Relaxed structures: La on CdS(10-10)

The contact is strained to fit the semiconductor's face, in one or more orientations, and the learned potential PET-MAD chose the terminations. DFT then relaxed each cell, with the semiconductor's middle held.

A periodic cell with two interfaces (Cd46La33S50), relaxed in r2SCAN:
129
Lattice="4.1703 6.7775 0 -8.3407 6.7775 0 -2.6432 -0.4153 41.9266" pbc="T T T"
S 0 0.837 0.602
Cd -4.17 3.392 0.602
Cd 0 3.392 0.602
S -4.17 7.615 0.602
S 0 7.615 0.602
Cd -4.17 10.169 0.602
S -4.17 4.226 3.01
S 0 4.226 3.01
Cd -8.341 6.781 3.01
Cd -4.17 6.781 3.01
Cd 0 6.781 3.01
S -4.17 11.004 3.01
Cd -2.085 3.392 4.214
S -6.256 7.615 4.214
S -2.085 7.615 4.214
S 2.085 7.615 4.214
Cd -6.255 10.169 4.214
Cd -2.085 10.169 4.214
Cd -6.413 6.819 6.521
S -2.018 4.148 6.62
Cd -2.072 6.696 6.596
Cd 2.059 6.754 6.647
S 2.159 4.167 6.654
S -2.018 11.014 6.708
Cd -4.054 3.118 7.697
S -4.253 7.502 7.765
Cd -4.12 10.073 7.825
Cd 0.064 3.349 7.895
S -0.044 7.422 7.898
S -0.042 0.751 7.951
La -5.654 5.863 9.83
S -4.023 3.634 10.19
S 0.177 4.481 10.179
Cd -2.772 7.665 10.216
S -3.473 10.593 10.343
Cd -1.048 1.174 10.493
Cd 0.23 7.344 10.846
S -6.814 8.019 11.143
La -2.053 4.865 11.825
La -5.918 10.564 11.765
S -4.836 5.551 12.688
La -1.755 9.702 12.71
Cd -2.261 1.701 13.011
La -7.028 7.183 13.827
S -4.385 8.795 13.754
Cd 0.034 3.986 14.197
Cd -0.509 7.12 14.293
Cd 2.224 5.95 14.389
La -3.655 6.199 15.277
S -6.326 4.83 15.611
La -4.868 10.389 16.046
La -1.89 1.89 16.112
S -7.4 8.947 16.151
La -0.302 5.851 17.298
S -2.823 4.185 17.407
S -3.852 8.052 17.525
La -1.294 9.684 17.581
La -6.59 6.774 17.808
La 0.578 3.271 18.858
La 2.554 6.033 19.138
La -3.141 6.04 19.555
La -4.737 9.474 19.93
La -2.636 2.38 20.082
La -6.104 4.84 21.034
La -0.1 4.68 21.449
La -7.732 7.686 21.715
La -0.902 8.135 21.653
La -4.124 7.641 22.869
La -5.095 10.737 22.946
La -3.376 4.281 23.609
S -2.096 10.088 23.551
S -0.799 6.028 23.816
La -2.207 0.354 23.954
S -6.605 8.566 24.311
La -6.914 5.77 25.249
La 0.051 3.784 25.506
S -4.029 6.545 25.519
La -1.358 8.155 25.699
S -5.561 11.636 25.706
Cd -2.423 2.037 26.69
La -4.833 9.036 26.975
S -6.427 3.667 27.102
La -3.942 4.777 27.768
Cd -8.017 8.005 27.835
La -6.315 12.535 28.387
Cd -1.139 6.438 28.565
Cd -0.966 3.602 28.859
S -3.855 7.333 29.058
Cd -3.46 1.839 29.416
S -4.399 10.874 29.716
La -6.499 6.201 30.153
S -4.997 3.758 30.381
Cd -9.329 7.921 30.709
Cd 0.076 6.451 31.221
Cd -7.728 10.188 31.273
La -3.119 8.971 31.367
Cd -5.666 12.047 31.9
La -2.84 4.441 32.16
S -4.573 6.737 32.164
Cd -8.762 7.431 33.495
S -4.632 10.27 33.645
Cd -0.548 6.511 33.891
S -0.699 3.667 34.067
S -4.696 3.697 34.204
Cd -4.848 6.275 34.62
S -2.561 0.22 35.238
Cd -6.697 9.905 35.202
Cd -2.758 9.77 35.312
S -2.608 7.207 35.365
S -6.95 7.324 35.379
Cd -2.668 2.717 35.457
S -6.814 3.811 37.713
S -2.643 3.811 37.713
Cd -6.814 6.365 37.713
Cd -2.643 6.365 37.713
Cd 1.527 6.365 37.713
S -6.814 10.588 37.713
Cd -4.728 2.977 38.917
Cd -0.558 2.977 38.917
S -8.899 7.2 38.917
S -4.728 7.2 38.917
S -0.558 7.2 38.917
Cd -4.728 9.754 38.917
S -4.728 3.811 41.325
S -0.558 3.811 41.325
Cd -8.899 6.365 41.325
Cd -4.728 6.365 41.325
Cd -0.558 6.365 41.325
S -4.728 10.588 41.325
